Relaxed structures from a DFT study of Al(CH3)Cl adsorbed on Cu(111)

They can include metastable forms and reference structures, such as a clean host or a free molecule. Learned potentials proposed many of the starting structures, and made any amorphous part.

A slab (AlCClCu64H3), relaxed in rev-vdW-DF2 with the first 32 atoms held:
70
Lattice="10.2041 0 0 -5.102 8.837 0 0 0 25" pbc="T T F"
Cu 1.276 0.736 6
Cu 3.826 0.736 6
Cu 6.378 0.736 6
Cu 8.929 0.736 6
Cu 0 2.946 6
Cu 2.551 2.946 6
Cu 5.102 2.946 6
Cu 7.653 2.946 6
Cu -1.276 5.155 6
Cu 1.275 5.155 6
Cu 3.826 5.155 6
Cu 6.378 5.155 6
Cu -2.551 7.364 6
Cu 0 7.364 6
Cu 2.551 7.364 6
Cu 5.102 7.364 6
Cu 0 0 8.083
Cu 2.551 0 8.083
Cu 5.102 0 8.083
Cu 7.653 0 8.083
Cu -1.276 2.209 8.083
Cu 1.275 2.209 8.083
Cu 3.826 2.209 8.083
Cu 6.378 2.209 8.083
Cu -2.551 4.418 8.083
Cu 0 4.418 8.083
Cu 2.551 4.418 8.083
Cu 5.102 4.418 8.083
Cu -3.827 6.628 8.083
Cu -1.276 6.628 8.083
Cu 1.276 6.628 8.083
Cu 3.826 6.628 8.083
Cu -0.032 1.494 10.149
Cu 7.621 1.491 10.15
Cu 3.792 3.692 10.137
Cu 2.519 5.91 10.104
Cu 1.238 8.124 10.133
Cu 2.516 1.493 10.152
Cu 5.067 1.492 10.153
Cu -1.306 3.701 10.151
Cu 1.247 3.711 10.163
Cu 6.345 3.701 10.151
Cu -2.582 5.912 10.15
Cu -0.02 5.911 10.161
Cu 5.066 5.926 10.171
Cu -3.876 8.114 10.181
Cu -1.308 8.118 10.153
Cu 3.803 8.114 10.17
Cu 1.237 0.775 12.21
Cu 3.786 0.761 12.215
Cu 6.338 0.761 12.21
Cu 8.886 0.782 12.205
Cu -0.034 2.98 12.217
Cu 2.513 2.964 12.235
Cu 5.064 2.967 12.212
Cu 7.618 2.971 12.219
Cu 3.766 5.144 12.172
Cu -1.3 5.178 12.212
Cu 6.352 5.164 12.2
Cu -2.578 7.386 12.206
Cu -0.042 7.394 12.235
Cu 2.472 7.394 12.17
Cu 1.259 5.192 12.256
Cu 5.062 7.388 12.325
Al 2.801 6.107 14.265
Cl 4.7 7.178 14.815
H 0.925 5.034 15.655
C 1.855 5.571 15.889
H 2.495 4.918 16.503
H 1.606 6.46 16.489

A slab (AlCClCu64H3), relaxed in rev-vdW-DF2 with the first 32 atoms held:
70
Lattice="10.2041 0 0 -5.102 8.837 0 0 0 25" pbc="T T F"
Cu 1.276 0.736 6
Cu 3.826 0.736 6
Cu 6.378 0.736 6
Cu 8.929 0.736 6
Cu 0 2.946 6
Cu 2.551 2.946 6
Cu 5.102 2.946 6
Cu 7.653 2.946 6
Cu -1.276 5.155 6
Cu 1.275 5.155 6
Cu 3.826 5.155 6
Cu 6.378 5.155 6
Cu -2.551 7.364 6
Cu 0 7.364 6
Cu 2.551 7.364 6
Cu 5.102 7.364 6
Cu 0 0 8.083
Cu 2.551 0 8.083
Cu 5.102 0 8.083
Cu 7.653 0 8.083
Cu -1.276 2.209 8.083
Cu 1.275 2.209 8.083
Cu 3.826 2.209 8.083
Cu 6.378 2.209 8.083
Cu -2.551 4.418 8.083
Cu 0 4.418 8.083
Cu 2.551 4.418 8.083
Cu 5.102 4.418 8.083
Cu -3.827 6.628 8.083
Cu -1.276 6.628 8.083
Cu 1.276 6.628 8.083
Cu 3.826 6.628 8.083
Cu -0.035 1.482 10.137
Cu -1.307 3.701 10.104
Cu -2.588 5.914 10.133
Cu -1.308 8.119 10.15
Cu 1.244 8.121 10.149
Cu 2.518 1.492 10.151
Cu 5.072 1.492 10.151
Cu 7.625 1.501 10.163
Cu 1.24 3.716 10.171
Cu 3.796 3.702 10.15
Cu 6.357 3.702 10.161
Cu -0.023 5.905 10.171
Cu 2.502 5.905 10.181
Cu 5.07 5.909 10.153
Cu -3.862 8.119 10.153
Cu 3.791 8.12 10.152
Cu 1.237 0.757 12.212
Cu 3.791 0.761 12.219
Cu 6.343 0.771 12.217
Cu 8.891 0.754 12.235
Cu -0.06 2.934 12.171
Cu 2.526 2.954 12.2
Cu 5.077 2.969 12.212
Cu -1.354 5.185 12.17
Cu 3.799 5.176 12.206
Cu 6.336 5.185 12.235
Cu -2.591 7.389 12.21
Cu -0.042 7.409 12.205
Cu 2.512 7.402 12.21
Cu 5.062 7.388 12.215
Cu 7.636 2.982 12.255
Cu 1.236 5.178 12.325
Al -1.029 3.893 14.264
Cl 0.872 4.958 14.816
H 7.291 2.829 15.649
C 8.229 3.35 15.885
H -1.342 2.68 16.487
H -2.21 4.235 16.498

A slab (AlCClCu64H3), relaxed in rev-vdW-DF2 with the first 32 atoms held:
70
Lattice="10.2041 0 0 -5.102 8.837 0 0 0 25" pbc="T T F"
Cu 1.276 0.736 6
Cu 3.826 0.736 6
Cu 6.378 0.736 6
Cu 8.929 0.736 6
Cu 0 2.946 6
Cu 2.551 2.946 6
Cu 5.102 2.946 6
Cu 7.653 2.946 6
Cu -1.276 5.155 6
Cu 1.275 5.155 6
Cu 3.826 5.155 6
Cu 6.378 5.155 6
Cu -2.551 7.364 6
Cu 0 7.364 6
Cu 2.551 7.364 6
Cu 5.102 7.364 6
Cu 0 0 8.083
Cu 2.551 0 8.083
Cu 5.102 0 8.083
Cu 7.653 0 8.083
Cu -1.276 2.209 8.083
Cu 1.275 2.209 8.083
Cu 3.826 2.209 8.083
Cu 6.378 2.209 8.083
Cu -2.551 4.418 8.083
Cu 0 4.418 8.083
Cu 2.551 4.418 8.083
Cu 5.102 4.418 8.083
Cu -3.827 6.628 8.083
Cu -1.276 6.628 8.083
Cu 1.276 6.628 8.083
Cu 3.826 6.628 8.083
Cu 2.507 1.484 10.148
Cu 5.077 1.496 10.122
Cu -1.314 3.7 10.148
Cu 1.243 3.699 10.143
Cu 3.804 3.707 10.125
Cu -2.589 5.908 10.144
Cu -1.311 8.119 10.143
Cu -0.018 1.486 10.182
Cu 7.62 1.492 10.153
Cu 6.331 3.695 10.165
Cu -0.036 5.909 10.153
Cu 2.519 5.909 10.156
Cu 5.07 5.912 10.153
Cu -3.859 8.134 10.18
Cu 1.24 8.12 10.156
Cu 3.795 8.12 10.153
Cu 3.826 0.747 12.17
Cu 6.338 0.759 12.229
Cu 8.876 0.757 12.208
Cu -0.049 2.989 12.201
Cu 2.525 3.007 12.174
Cu 7.6 2.969 12.213
Cu -1.322 5.176 12.218
Cu 1.233 5.183 12.216
Cu 3.787 5.182 12.227
Cu 6.332 5.171 12.216
Cu -2.582 7.367 12.204
Cu -0.039 7.383 12.216
Cu 2.51 7.387 12.216
Cu 5.056 7.378 12.211
Cu 1.242 0.762 12.321
Cu 5.036 2.955 12.251
Al 3.446 2.014 14.261
Cl 1.552 0.946 14.823
H 5.311 3.129 15.634
C 4.4 2.563 15.876
H 4.684 1.676 16.464
H 3.75 3.191 16.505

A slab (AlCClCu64H3), relaxed in rev-vdW-DF2 with the first 32 atoms held:
70
Lattice="10.2041 0 0 -5.102 8.837 0 0 0 25" pbc="T T F"
Cu 1.276 0.736 6
Cu 3.826 0.736 6
Cu 6.378 0.736 6
Cu 8.929 0.736 6
Cu 0 2.946 6
Cu 2.551 2.946 6
Cu 5.102 2.946 6
Cu 7.653 2.946 6
Cu -1.276 5.155 6
Cu 1.275 5.155 6
Cu 3.826 5.155 6
Cu 6.378 5.155 6
Cu -2.551 7.364 6
Cu 0 7.364 6
Cu 2.551 7.364 6
Cu 5.102 7.364 6
Cu 0 0 8.083
Cu 2.551 0 8.083
Cu 5.102 0 8.083
Cu 7.653 0 8.083
Cu -1.276 2.209 8.083
Cu 1.275 2.209 8.083
Cu 3.826 2.209 8.083
Cu 6.378 2.209 8.083
Cu -2.551 4.418 8.083
Cu 0 4.418 8.083
Cu 2.551 4.418 8.083
Cu 5.102 4.418 8.083
Cu -3.827 6.628 8.083
Cu -1.276 6.628 8.083
Cu 1.276 6.628 8.083
Cu 3.826 6.628 8.083
Cu 2.519 1.492 10.104
Cu 1.238 3.705 10.132
Cu 2.519 5.91 10.15
Cu 5.07 5.912 10.149
Cu -1.311 8.111 10.138
Cu -0.02 1.492 10.161
Cu 5.066 1.507 10.172
Cu 7.622 1.493 10.15
Cu -1.308 3.7 10.153
Cu 3.803 3.696 10.17
Cu 6.328 3.695 10.181
Cu -2.587 5.912 10.152
Cu -0.035 5.91 10.153
Cu -3.855 8.129 10.163
Cu 1.242 8.12 10.151
Cu 3.796 8.12 10.151
Cu 3.765 0.726 12.173
Cu 6.352 0.746 12.2
Cu 8.903 0.76 12.212
Cu -0.042 2.976 12.235
Cu 2.472 2.977 12.168
Cu 7.626 2.967 12.207
Cu -1.316 5.179 12.215
Cu 1.235 5.18 12.21
Cu 3.784 5.2 12.205
Cu 6.338 5.193 12.21
Cu -2.589 7.383 12.235
Cu -0.039 7.386 12.212
Cu 2.515 7.389 12.219
Cu 5.067 7.399 12.217
Cu 1.258 0.773 12.255
Cu 5.062 2.97 12.325
Al 2.788 1.69 14.264
Cl 4.694 2.746 14.816
H 0.894 0.641 15.649
C 1.83 1.167 15.885
H 2.459 0.507 16.503
H 1.59 2.061 16.483
